Relaxed point defects in KScSeS (R3m)

Each is one defect in a periodic cell, named by the atoms that it adds and removes. Nearby atoms may have rearranged, and its site needn't be the most stable one. Unless it was free, the lattice is the bulk crystal's, which may come from another functional.

Sc in place of one S atom (K12S11Sc13Se12, charge +3, atomic moments summing to 1.2 μB), loosely relaxed in r2SCAN+rVV10:
48
Lattice="-7.7793 2.2457 -7.3686 -1.9448 -7.8599 -7.3686 -9.7241 1.1228 7.3686" pbc="T T T"
Se -11.529 -4.656 -12.044
Sc -9.714 -3.111 -10.707
S -5.622 -5.588 -9.428
S -11.711 -2.151 -9.445
S -7.758 -2.188 -9.408
K -1.987 -7.793 -7.296
K -11.716 -4.488 -7.337
K -7.775 -4.488 -7.32
K -9.765 -1.063 -7.294
K -3.803 -4.524 -7.226
K -15.76 -4.383 -7.235
Se -7.607 -0.075 -5.268
Se -11.986 -0.081 -5.186
Se -9.743 -3.326 -5.051
Se -7.738 -6.711 -4.987
Se -13.675 -3.377 -5.032
Se -5.769 -3.4 -5.014
Se -17.659 -3.485 -4.709
Sc -7.748 -2.227 -3.65
Sc -11.752 -2.288 -3.601
Sc -10.582 1.104 -3.56
Sc -5.094 1.054 -3.637
Sc -13.4 -5.602 -3.481
Sc -9.702 -5.566 -3.515
Sc -3.851 -2.237 -3.495
Sc -13.873 1.144 -3.47
Sc -5.901 -5.544 -3.408
Sc -15.538 -2.219 -3.391
Sc -7.833 1.271 -3.191
S -9.525 -0.774 -2.278
S -7.824 -4.382 -2.171
S -5.91 -0.859 -2.23
S -11.594 -4.404 -2.135
S -13.555 -1.127 -2.15
S -1.959 -1.081 -2.123
S -15.639 2.303 -2.105
S -11.971 2.32 -2.009
K -5.996 -3.345 -0.034
K -11.498 -0.072 -0.024
K -15.379 -0.043 0.007
K -9.735 -3.339 0.061
K -3.837 0.049 0.096
K -7.695 -0.055 0.213
Se -13.285 1.022 2.191
Se -9.644 1.131 2.34
Se -7.893 -2.302 2.389
Se -11.648 -2.237 2.382
Sc -9.745 -1.069 3.94

Sc in place of one S atom (K12S11Sc13Se12, charge +5), loosely relaxed in r2SCAN+rVV10:
48
Lattice="-7.7793 2.2457 -7.3686 -1.9448 -7.8599 -7.3686 -9.7241 1.1228 7.3686" pbc="T T T"
Se -11.599 -4.534 -12.219
Sc -9.775 -5.651 -11.056
Sc -9.657 -2.709 -10.912
S -11.629 -2.241 -9.497
S -5.775 -5.639 -9.442
S -7.778 -2.182 -9.443
K -15.589 -4.48 -7.298
K -3.868 -4.477 -7.275
K -9.72 -1.073 -7.278
K -5.816 -1.103 -7.279
K -7.713 -4.457 -7.237
K -11.76 -4.412 -7.232
Se -11.951 -0.156 -5.166
Se -7.75 -6.741 -5.018
Se -13.694 -3.394 -4.967
Se -5.82 -3.357 -4.958
Se -9.715 -3.337 -5.022
Se -7.783 0.081 -4.864
Se -17.591 -3.419 -4.757
Sc -10.356 0.763 -3.632
Sc -13.461 -5.625 -3.456
Sc -9.714 -5.602 -3.526
Sc -5.938 -5.582 -3.452
Sc -11.739 -2.372 -3.484
Sc -7.806 -2.344 -3.457
Sc -5.22 0.857 -3.547
Sc -13.769 1.13 -3.479
Sc -15.463 -2.188 -3.357
Sc -3.897 -2.239 -3.427
S -9.741 -1.123 -2.165
S -11.689 2.233 -2.165
S -11.634 -4.496 -2.108
S -7.809 -4.503 -2.125
S -13.595 -1.111 -2.093
S -5.823 -1.076 -2.128
S -1.931 -1.115 -2.13
S -15.552 2.288 -2.106
K -11.57 0.056 -0.053
K -11.669 -6.729 -0.007
K -5.965 -3.438 0.001
K -9.734 -3.392 0.072
K -7.758 -0.112 0.142
K -3.845 -0.019 0.09
Se -11.649 -1.998 2.246
Se -13.385 1.022 2.238
Se -9.665 1.161 2.323
Se -7.845 -2.299 2.4
Sc -9.658 -0.984 3.912

Sc in place of one S atom (K12S11Sc13Se12, charge -1), relaxed in r2SCAN+rVV10:
48
Lattice="-7.7793 2.2457 -7.3686 -1.9448 -7.8599 -7.3686 -9.7241 1.1228 7.3686" pbc="T T T"
Sc -9.737 -3.306 -10.854
S -5.748 -5.601 -9.51
S -11.667 -2.199 -9.477
S -7.795 -2.245 -9.455
K -1.959 -7.792 -7.301
K -11.674 -4.477 -7.35
K -7.777 -4.501 -7.344
K -15.565 -4.434 -7.333
K -9.703 -1.074 -7.294
K -5.869 -1.069 -7.292
Se -11.877 -0.019 -5.195
Se -3.927 -6.617 -5.055
Se -9.73 -3.348 -5.067
Se -5.84 -3.332 -5.052
Se -7.767 -6.693 -5.013
Se -13.612 -3.36 -5.04
Se -17.481 -3.289 -5.023
Se -15.597 -0.073 -4.921
Se -7.791 0.18 -4.885
Sc -5.442 1.144 -3.771
Sc -10.122 1.198 -3.778
Sc -13.525 -5.584 -3.497
Sc -9.72 -5.565 -3.498
Sc -5.85 -5.534 -3.505
Sc -15.512 -2.251 -3.454
Sc -7.791 -2.269 -3.523
Sc -11.648 -2.181 -3.539
Sc -3.897 -2.201 -3.51
Sc -13.684 1.152 -3.459
S -9.716 -0.977 -2.221
S -5.837 -0.964 -2.201
Sc -7.799 0.692 -2.216
S -11.644 -4.434 -2.126
S -7.811 -4.429 -2.125
S -13.609 -1.076 -2.097
S -1.931 -1.088 -2.109
S -15.583 2.289 -2.103
S -11.73 2.311 -2.148
K -5.918 -3.391 -0.016
K -13.596 -3.282 0.04
K -9.742 -3.316 0.04
K -11.562 0.022 -0.03
K -3.894 0.08 0.013
K -7.716 -0.223 0.462
Se -13.416 1.07 2.183
Se -11.643 -2.222 2.334
Se -9.694 1.134 2.362
Sc -9.773 -1.12 3.927

Sc in place of one S atom (K12S11Sc13Se12, charge +2, atomic moments summing to 0.5 μB), relaxed in r2SCAN+rVV10:
48
Lattice="-7.7793 2.2457 -7.3686 -1.9448 -7.8599 -7.3686 -9.7241 1.1228 7.3686" pbc="T T T"
Se -11.552 -4.614 -12.095
Sc -9.724 -3.1 -10.745
S -5.623 -5.563 -9.41
S -11.716 -2.164 -9.447
S -7.748 -2.198 -9.415
K -1.977 -7.8 -7.289
K -11.725 -4.477 -7.327
K -7.771 -4.494 -7.324
K -9.765 -1.074 -7.31
K -3.794 -4.519 -7.221
K -15.739 -4.387 -7.229
Se -11.961 -0.091 -5.187
Se -7.65 -0.071 -5.241
Se -9.733 -3.339 -5.064
Se -7.743 -6.719 -5
Se -13.654 -3.361 -5.027
Se -5.787 -3.397 -5.025
Se -17.631 -3.431 -4.768
Sc -11.704 -2.27 -3.577
Sc -7.755 -2.223 -3.621
Sc -5.145 1.093 -3.599
Sc -13.432 -5.595 -3.496
Sc -9.706 -5.57 -3.52
Sc -3.874 -2.225 -3.498
Sc -13.829 1.145 -3.48
Sc -10.522 1.101 -3.528
Sc -5.886 -5.554 -3.425
Sc -15.531 -2.219 -3.412
Sc -7.844 1.275 -3.135
S -9.585 -0.888 -2.251
S -7.82 -4.406 -2.165
S -5.889 -0.919 -2.222
S -11.597 -4.426 -2.133
S -13.556 -1.118 -2.149
S -1.955 -1.073 -2.128
S -15.625 2.299 -2.11
S -11.951 2.334 -1.997
K -5.987 -3.346 -0.03
K -11.518 -0.06 -0.012
K -15.402 -0.032 0.019
K -9.734 -3.34 0.062
K -3.839 0.044 0.095
K -7.708 -0.059 0.193
Se -13.319 1.021 2.198
Se -9.658 1.125 2.337
Se -7.873 -2.29 2.382
Se -11.64 -2.205 2.362
Sc -9.743 -1.081 3.936

Sc in place of one S atom (K12S11Sc13Se12, charge +4, atomic moments summing to 0.8 μB), loosely relaxed in r2SCAN+rVV10:
48
Lattice="-7.7793 2.2457 -7.3686 -1.9448 -7.8599 -7.3686 -9.7241 1.1228 7.3686" pbc="T T T"
Se -7.996 -4.656 -11.953
Se -11.481 -4.686 -11.937
Sc -9.713 -2.971 -10.791
S -11.693 -2.156 -9.456
S -5.598 -5.58 -9.382
S -7.791 -2.187 -9.401
K -1.995 -7.794 -7.291
K -11.794 -4.464 -7.293
K -7.707 -4.44 -7.26
K -9.82 -1.06 -7.301
K -3.782 -4.527 -7.218
K -15.821 -4.369 -7.216
Se -7.596 -0.188 -5.387
Se -12.003 -0.081 -5.183
Se -9.759 -3.333 -5.059
Se -7.724 -6.715 -4.986
Se -13.729 -3.389 -5.026
Se -5.737 -3.415 -4.998
Sc -7.743 -2.266 -3.673
Sc -11.79 -2.311 -3.634
Sc -5.015 1.053 -3.606
Sc -13.376 -5.603 -3.47
Sc -9.703 -5.566 -3.518
Sc -3.859 -2.207 -3.496
Sc -13.899 1.137 -3.473
Sc -10.634 1.101 -3.527
Sc -5.92 -5.547 -3.381
Sc -15.531 -2.218 -3.354
Sc -7.807 1.162 -3.402
S -5.942 -0.815 -2.254
S -9.457 -0.706 -2.301
S -7.835 -4.381 -2.165
S -13.535 -1.136 -2.155
S -11.584 -4.399 -2.134
S -1.961 -1.074 -2.124
S -15.647 2.311 -2.1
S -12.008 2.329 -1.979
K -11.479 -0.065 -0.054
K -9.735 -3.315 0.044
K -6.001 -3.348 -0.038
K -15.316 -0.056 -0.021
K -3.826 0.038 0.108
K -7.674 -0.108 0.242
Se -13.258 1.02 2.181
Se -11.644 -2.163 2.342
Se -9.635 1.132 2.332
Se -7.919 -2.332 2.404
Sc -9.73 -1.044 3.95

Sc in place of one Se atom (K12S12Sc13Se11, charge +1, atomic moments summing to 1.6 μB), loosely relaxed in r2SCAN+rVV10:
48
Lattice="-7.7793 2.2457 -7.3686 -1.9448 -7.8599 -7.3686 -9.7241 1.1228 7.3686" pbc="T T T"
Sc -10.073 -3.457 -10.625
S -7.779 -2.428 -9.682
S -9.754 -5.7 -9.506
S -5.798 -5.725 -9.496
S -11.841 -2.188 -9.44
K -7.766 -4.568 -7.361
K -5.847 -1.158 -7.366
K -9.696 -1.147 -7.361
K -3.842 -4.564 -7.339
K -15.606 -4.491 -7.349
K -11.709 -4.536 -7.325
K -13.699 -1.134 -7.318
Se -7.791 -6.799 -5.079
Se -3.909 -6.748 -5.06
Se -9.705 -3.402 -5.111
Se -5.817 -3.401 -5.087
Se -11.682 -0.028 -5.09
Se -7.742 0.044 -5.101
Se -13.616 -3.42 -5.045
Se -15.576 -0.121 -5.021
Sc -17.502 -2.01 -4.859
Sc -9.714 -5.647 -3.557
Sc -11.603 -2.263 -3.601
Sc -7.75 -2.239 -3.612
Sc -9.742 1.118 -3.575
Sc -13.603 -5.679 -3.535
Sc -5.917 -5.645 -3.541
Sc -3.913 -2.255 -3.537
Sc -13.581 1.101 -3.511
Sc -5.828 1.105 -3.518
Sc -15.22 -2.352 -3.246
S -9.697 -1.079 -2.28
S -11.659 -4.521 -2.234
S -7.797 -4.494 -2.222
S -1.93 -1.173 -2.178
S -5.853 -1.125 -2.199
S -15.559 2.194 -2.191
S -11.676 2.229 -2.177
S -13.437 -1.089 -2.071
K -9.742 -3.197 -0.331
K -11.63 -6.708 0.006
K -7.776 -0.059 0.02
K -3.881 -0.073 0.018
K -11.605 0.019 0.054
Se -11.665 -2.372 2.345
Se -13.63 1.114 2.304
Se -9.706 1.067 2.31
Sc -9.724 -1.118 3.849

Sc in place of one Se atom (K12S12Sc13Se11, charge +3), loosely relaxed in r2SCAN+rVV10:
48
Lattice="-7.7793 2.2457 -7.3686 -1.9448 -7.8599 -7.3686 -9.7241 1.1228 7.3686" pbc="T T T"
Sc -7.789 -3.469 -11.059
Sc -10.541 -3.384 -10.864
S -9.517 -5.452 -9.922
S -6.045 -5.425 -9.94
S -11.997 -2.146 -9.409
S -7.803 -2.038 -9.196
K -11.476 -4.62 -7.445
K -15.456 -4.515 -7.401
K -7.729 -4.524 -7.368
K -3.92 -4.496 -7.394
K -9.891 -1.09 -7.32
Se -4.1 -6.82 -5.261
Se -13.371 -3.469 -5.231
Se -7.737 -0.017 -5.159
Se -7.866 -6.813 -5.085
Se -9.663 -3.417 -5.111
Se -5.806 -3.41 -5.091
Se -11.73 -0.01 -5.083
Se -15.723 -0.263 -4.937
Sc -9.745 1.083 -3.688
Sc -13.556 -5.662 -3.633
Sc -6.048 -5.624 -3.569
Sc -7.779 -2.317 -3.621
Sc -11.461 -2.248 -3.573
Sc -9.759 -5.652 -3.536
Sc -3.901 -2.308 -3.538
Sc -14.76 -2.226 -3.52
Sc -5.837 0.774 -3.542
Sc -13.552 1.143 -3.475
S -9.615 -1.075 -2.251
S -11.715 -4.493 -2.21
S -7.871 -4.5 -2.187
S -5.864 -1.223 -2.18
S -2.007 -1.095 -2.21
S -15.51 2.242 -2.154
S -11.587 2.252 -2.224
S -13.29 -1.032 -2.046
K -9.789 -3.302 -0.128
K -4.01 -0.007 -0.098
K -0.035 -0.036 -0.058
K -7.783 -0.07 0.019
K -15.413 -0.011 0.031
K -6.004 -3.329 0.092
K -11.519 -0.017 0.095
Se -9.687 1.028 2.324
Se -13.592 1.086 2.275
Se -11.561 -2.524 2.428
Sc -9.729 -1.11 3.99

Sc in place of one Se atom (K12S12Sc13Se11, charge +5), loosely relaxed in r2SCAN+rVV10:
48
Lattice="-7.7793 2.2457 -7.3686 -1.9448 -7.8599 -7.3686 -9.7241 1.1228 7.3686" pbc="T T T"
Sc -9.268 -5.382 -12.177
Sc -9.894 -2.911 -10.535
S -9.469 -5.482 -9.831
S -5.791 -5.569 -9.584
S -7.716 -2.257 -9.591
S -11.822 -2.139 -9.429
K -15.462 -4.515 -7.439
K -7.735 -4.477 -7.358
K -11.637 -4.488 -7.335
K -9.675 -1.06 -7.343
K -13.66 -1.171 -7.24
Se -7.723 -6.724 -5.107
Se -3.728 -6.669 -5.075
Se -13.662 -3.358 -5.053
Se -5.836 -3.378 -5.083
Se -9.681 -3.34 -5.1
Se -11.631 0.011 -5.102
Se -7.636 0.069 -5.067
Sc -13.538 -5.598 -3.592
Sc -9.724 -5.627 -3.601
Sc -11.614 -2.266 -3.583
Sc -3.913 -2.271 -3.602
Sc -13.595 1.173 -3.587
Sc -5.946 -5.569 -3.526
Sc -7.788 -2.377 -3.524
Sc -9.9 1.007 -3.505
Sc -15.284 -2.096 -3.383
Sc -5.507 0.731 -3.143
S -2.003 -1.165 -2.321
S -11.631 -4.463 -2.226
S -7.799 -4.514 -2.18
S -9.662 -1.107 -2.218
S -13.474 -1.047 -2.155
S -15.509 2.244 -2.225
S -11.609 2.279 -2.224
S -5.804 -1.333 -2.05
K -9.692 -3.294 -0.066
K -13.59 -3.323 -0.033
K -15.501 -0.02 -0.035
K -11.62 0.02 0.036
K -7.753 0.003 0.034
K -3.796 0.001 0.035
Se -11.628 -2.339 2.293
Se -7.782 -2.308 2.315
Se -9.7 1.123 2.261
Se -13.676 1.203 2.298
Sc -9.666 -1.088 3.778
K -9.847 1.042 6.933

Sc in place of one Se atom (K12S12Sc13Se11, charge -1), relaxed in r2SCAN+rVV10:
48
Lattice="-7.7793 2.2457 -7.3686 -1.9448 -7.8599 -7.3686 -9.7241 1.1228 7.3686" pbc="T T T"
Sc -10.06 -3.419 -10.63
S -7.774 -2.438 -9.738
S -9.754 -5.686 -9.513
S -5.784 -5.723 -9.495
S -11.834 -2.202 -9.404
K -7.764 -4.551 -7.379
K -19.442 -4.476 -7.353
K -9.687 -1.158 -7.37
K -5.856 -1.163 -7.372
K -3.854 -4.57 -7.337
K -15.578 -4.511 -7.347
K -11.701 -4.537 -7.329
Se -7.786 -6.799 -5.089
Se -3.927 -6.752 -5.054
Se -13.607 -3.424 -5.052
Se -9.706 -3.404 -5.11
Se -5.832 -3.402 -5.097
Se -11.673 -0.032 -5.099
Se -7.753 0.033 -5.103
Se -15.561 -0.142 -5.009
Sc -17.497 -1.986 -4.927
Sc -9.719 -5.662 -3.553
Sc -11.617 -2.265 -3.592
Sc -7.726 -2.237 -3.601
Sc -9.761 1.118 -3.558
Sc -5.818 1.138 -3.56
Sc -13.605 -5.693 -3.528
Sc -5.914 -5.638 -3.535
Sc -3.895 -2.27 -3.529
Sc -13.625 1.074 -3.504
Sc -15.225 -2.335 -3.264
S -9.696 -1.076 -2.267
S -11.657 -4.523 -2.199
S -7.804 -4.493 -2.198
S -1.928 -1.16 -2.156
S -5.855 -1.103 -2.182
S -11.674 2.237 -2.159
S -15.563 2.223 -2.15
S -13.442 -1.102 -2.034
K -9.749 -3.177 -0.333
K -5.916 -3.372 0.048
K -7.766 -0.054 0.01
K -3.884 -0.075 0.011
K -11.601 0.02 0.047
Se -11.675 -2.389 2.348
Se -13.618 1.1 2.278
Se -9.699 1.056 2.291
Sc -9.725 -1.122 3.843

Sc in place of one Se atom (K12S12Sc13Se11, charge +2, atomic moments summing to 1.9 μB), relaxed in r2SCAN+rVV10:
48
Lattice="-7.7793 2.2457 -7.3686 -1.9448 -7.8599 -7.3686 -9.7241 1.1228 7.3686" pbc="T T T"
Sc -10.102 -3.461 -10.594
S -7.779 -2.423 -9.697
S -9.711 -5.703 -9.542
S -5.842 -5.713 -9.545
S -11.845 -2.171 -9.44
K -7.767 -4.562 -7.356
K -19.419 -4.482 -7.368
K -15.586 -4.508 -7.353
K -9.691 -1.151 -7.366
K -5.849 -1.175 -7.375
K -3.882 -4.557 -7.348
K -11.698 -4.538 -7.325
K -13.673 -1.141 -7.312
Se -7.789 -6.796 -5.068
Se -3.879 -6.753 -5.063
Se -9.708 -3.405 -5.109
Se -5.821 -3.398 -5.082
Se -11.678 -0.027 -5.083
Se -7.74 0.037 -5.104
Se -13.631 -3.415 -5.047
Sc -17.505 -1.819 -4.875
Sc -9.731 -5.652 -3.557
Sc -11.6 -2.264 -3.594
Sc -7.776 -2.268 -3.614
Sc -9.736 1.104 -3.585
Sc -13.599 -5.684 -3.547
Sc -5.909 -5.639 -3.55
Sc -3.93 -2.256 -3.529
Sc -5.833 0.956 -3.478
Sc -13.556 1.122 -3.496
Sc -15.183 -2.338 -3.224
S -9.695 -1.086 -2.274
S -11.676 -4.526 -2.219
S -7.795 -4.506 -2.218
S -5.859 -1.173 -2.164
S -1.945 -1.178 -2.184
S -15.547 2.2 -2.179
S -11.661 2.238 -2.184
S -13.421 -1.072 -2.068
K -9.748 -3.219 -0.359
K -3.88 -0.058 0.024
K -7.782 -0.05 0.025
K -11.599 0.024 0.051
Se -11.687 -2.35 2.317
Se -7.774 -2.353 2.324
Se -13.635 1.104 2.303
Se -9.713 1.061 2.311
Sc -9.716 -1.1 3.886

Sc in place of one Se atom (K12S12Sc13Se11, charge +4, atomic moments summing to 0.8 μB), loosely relaxed in r2SCAN+rVV10:
48
Lattice="-7.7793 2.2457 -7.3686 -1.9448 -7.8599 -7.3686 -9.7241 1.1228 7.3686" pbc="T T T"
Sc -7.782 -3.444 -11.025
Sc -10.597 -3.342 -10.869
S -9.492 -5.381 -9.995
S -6.061 -5.377 -9.992
S -12.027 -2.158 -9.41
S -7.829 -2.042 -9.179
K -11.451 -4.635 -7.452
K -15.459 -4.5 -7.381
K -7.718 -4.546 -7.366
K -3.918 -4.499 -7.394
K -9.918 -1.093 -7.312
Se -4.129 -6.801 -5.241
Se -13.327 -3.467 -5.231
Se -7.752 -0.016 -5.171
Se -7.877 -6.833 -5.083
Se -9.643 -3.429 -5.118
Se -5.807 -3.41 -5.084
Se -11.737 -0.007 -5.075
Se -15.764 -0.356 -4.917
Sc -9.759 1.086 -3.697
Sc -13.533 -5.676 -3.646
Sc -6.093 -5.62 -3.567
Sc -11.405 -2.256 -3.578
Sc -7.775 -2.309 -3.623
Sc -5.846 0.783 -3.592
Sc -9.764 -5.658 -3.527
Sc -3.935 -2.277 -3.531
Sc -14.677 -2.233 -3.519
Sc -13.525 1.162 -3.446
S -9.603 -1.057 -2.251
S -11.718 -4.504 -2.22
S -7.877 -4.495 -2.186
S -5.861 -1.194 -2.187
S -2.014 -1.099 -2.212
S -11.587 2.255 -2.209
S -15.511 2.225 -2.147
S -13.257 -1.047 -2.048
K -9.807 -3.299 -0.149
K -4.005 -0.002 -0.097
K -7.779 -0.113 0.037
K -15.412 -0.026 0.029
K -0.046 -0.025 -0.045
K -6.012 -3.319 0.095
K -11.513 -0.014 0.095
Se -9.68 1.004 2.326
Se -13.583 1.074 2.272
Se -11.542 -2.565 2.436
Sc -9.729 -1.095 4.018

Sc in place of one K atom (K11S12Sc13Se12, charge +2), loosely relaxed in r2SCAN+rVV10:
48
Lattice="-7.7793 2.2457 -7.3686 -1.9448 -7.8599 -7.3686 -9.7241 1.1228 7.3686" pbc="T T T"
Sc -9.718 -3.38 -10.979
S -9.725 -5.615 -9.622
S -5.88 -5.591 -9.572
S -11.689 -2.286 -9.6
S -7.783 -2.298 -9.571
K -11.655 -4.524 -7.351
K -7.838 -4.526 -7.36
K -15.42 -4.496 -7.312
K -3.929 -4.415 -7.335
K -9.764 -1.244 -7.35
K -5.787 -1.195 -7.333
K -13.63 -1.136 -7.347
Se -3.812 -6.772 -5.253
Se -17.564 -3.405 -5.255
Se -7.77 0.085 -5.257
Se -5.88 -3.395 -5.083
Se -11.679 -0.006 -5.078
Se -7.839 -6.766 -4.987
Se -13.555 -3.387 -4.97
Se -9.778 -3.401 -4.985
Sc -5.855 -5.642 -3.561
Sc -4.029 -2.327 -3.573
Sc -15.567 -2.249 -3.554
Sc -7.81 -2.244 -3.56
Sc -5.841 1.132 -3.61
Sc -9.67 1.151 -3.628
Sc -13.639 -5.611 -3.466
Sc -9.702 -5.6 -3.458
Sc -11.657 -2.147 -3.526
Sc -13.526 1.086 -3.528
S -7.755 -4.476 -2.176
S -13.592 -1.109 -2.172
S -9.697 -1.081 -2.224
S -5.876 -1.12 -2.229
S -11.618 2.247 -2.226
S -11.653 -4.677 -1.869
S -15.711 2.35 -1.869
S -1.745 -1.008 -1.831
K -11.615 0.027 0.031
K -7.803 0.033 0.016
K -4.012 0.026 0.021
K -9.662 -3.252 0.055
Se -11.68 -2.177 2.376
Se -7.767 -2.184 2.394
Se -13.556 1.08 2.377
Se -9.717 1.127 2.435
Sc -9.736 -1.15 3.899
Sc -9.704 1.135 7.001

Sc in place of one K atom (K11S12Sc13Se12, charge +1, atomic moments summing to 0.7 μB), loosely relaxed in r2SCAN+rVV10:
48
Lattice="-7.7793 2.2457 -7.3686 -1.9448 -7.8599 -7.3686 -9.7241 1.1228 7.3686" pbc="T T T"
Sc -9.725 -3.366 -10.968
S -9.717 -5.613 -9.614
S -5.878 -5.587 -9.56
S -11.676 -2.274 -9.57
S -7.783 -2.296 -9.551
K -15.466 -4.489 -7.332
K -11.658 -4.525 -7.346
K -7.814 -4.516 -7.339
K -3.918 -4.432 -7.337
K -9.767 -1.224 -7.342
K -5.788 -1.182 -7.337
K -13.627 -1.133 -7.342
Se -3.812 -6.779 -5.228
Se -17.566 -3.405 -5.207
Se -7.778 0.105 -5.245
Se -5.842 -3.373 -5.055
Se -11.699 -0.003 -5.057
Se -7.827 -6.749 -5.001
Se -13.564 -3.388 -4.99
Se -9.763 -3.404 -4.995
Sc -5.825 -5.633 -3.568
Sc -15.575 -2.247 -3.569
Sc -7.79 -2.232 -3.569
Sc -5.832 1.125 -3.599
Sc -9.694 1.152 -3.615
Sc -13.638 -5.619 -3.459
Sc -9.723 -5.618 -3.455
Sc -3.922 -2.274 -3.515
Sc -11.664 -2.174 -3.521
Sc -13.598 1.116 -3.496
S -7.741 -4.467 -2.192
S -13.595 -1.114 -2.167
S -9.703 -1.084 -2.218
S -5.87 -1.113 -2.211
S -11.627 2.25 -2.213
S -1.855 -1.067 -1.953
S -15.644 2.314 -1.953
S -11.663 -4.665 -1.919
K -9.685 -3.281 0.038
K -11.614 0.025 0.029
K -7.805 0.022 0.022
K -3.984 0.02 0.02
Se -11.662 -2.193 2.345
Se -13.56 1.093 2.347
Se -7.775 -2.205 2.367
Se -9.726 1.121 2.414
Sc -9.732 -1.125 3.945
Sc -9.724 1.09 7.022

One K vacancy (K22S23Sc23Se23, charge -1), relaxed in r2SCAN+rVV10:
91
Lattice="-11.6689 2.2457 -7.3686 -9.7241 -10.1055 0 -11.6689 4.4914 7.3686" pbc="T T T"
Se -13.616 -3.351 -5.055
Se -23.313 -6.758 -5.001
Se -19.482 -6.76 -5.003
Se -21.396 -3.383 -5.027
Se -17.523 -3.383 -5.05
Se -15.559 0.006 -5.031
Se -11.673 0.03 -4.997
Sc -25.263 -5.628 -3.505
Sc -21.398 -5.634 -3.494
Sc -17.531 -5.629 -3.518
Sc -13.616 -5.614 -3.531
Sc -23.34 -2.246 -3.516
Sc -19.453 -2.245 -3.52
Sc -15.565 -2.249 -3.524
Sc -11.672 -2.228 -3.51
Sc -17.511 1.126 -3.516
Sc -13.609 1.124 -3.494
Sc -9.736 1.124 -3.49
Sc -5.831 1.122 -3.521
S -13.607 -7.859 -2.173
S -27.244 -4.484 -2.159
S -15.559 -4.492 -2.171
S -11.667 -4.512 -2.163
S -25.282 -1.119 -2.158
S -21.395 -1.118 -2.159
S -17.509 -1.124 -2.156
S -19.464 2.263 -2.158
S -17.488 -7.863 -2.145
S -23.341 -4.474 -2.138
S -19.45 -4.478 -2.146
S -13.631 -1.139 -2.139
S -9.715 -1.141 -2.134
S -5.81 -1.119 -2.148
S -15.582 2.24 -2.137
S -11.673 2.241 -2.113
K -11.601 -6.858 0.027
K -7.845 -6.855 0.03
K -19.433 -6.736 0.031
K -15.533 -6.741 0.022
K -29.305 -3.368 0.032
K -25.309 -3.361 0.028
K -21.389 -3.352 0.029
K -17.491 -3.368 0.024
K -13.606 -3.397 0.029
K -9.724 -3.395 0.036
K -5.829 -3.375 0.035
K -27.232 0.01 0.027
K -23.335 0.026 0.024
K -19.457 0.027 0.029
K -15.567 -0.003 0.035
K -11.672 -0.017 0.032
K -7.755 -0.005 0.033
K -3.753 0 0.03
K -17.531 3.379 0.036
K -13.627 3.372 0.035
K -25.221 3.492 0.029
K -21.464 3.494 0.031
Se -21.388 -5.608 2.297
Se -17.483 -5.608 2.306
Se -13.597 -5.634 2.324
Se -27.254 -2.247 2.314
Se -23.346 -2.229 2.299
Se -19.433 -2.232 2.304
Se -15.549 -2.243 2.323
Se -11.668 -2.247 2.323
Se -7.785 -2.244 2.325
Se -17.501 1.12 2.336
Se -13.609 1.115 2.311
Se -9.724 1.112 2.305
Se -5.81 1.118 2.321
Se -21.395 1.151 2.325
Se -19.459 4.496 2.342
Se -15.566 4.5 2.311
Sc -23.323 -4.488 3.834
Sc -19.454 -4.49 3.836
Sc -15.554 -4.494 3.847
Sc -21.39 -1.134 3.835
Sc -13.609 -1.115 3.849
Sc -9.727 -1.114 3.848
Sc -15.534 2.262 3.842
Sc -11.664 2.268 3.84
Sc -7.791 2.258 3.834
Sc -17.498 -1.129 3.854
Sc -19.44 2.246 3.863
S -21.389 -3.377 5.149
S -17.5 -3.373 5.205
S -19.443 -0.014 5.216
S -15.544 0.013 5.212
S -11.667 0.012 5.2
S -13.595 3.387 5.153
S -9.731 3.384 5.15
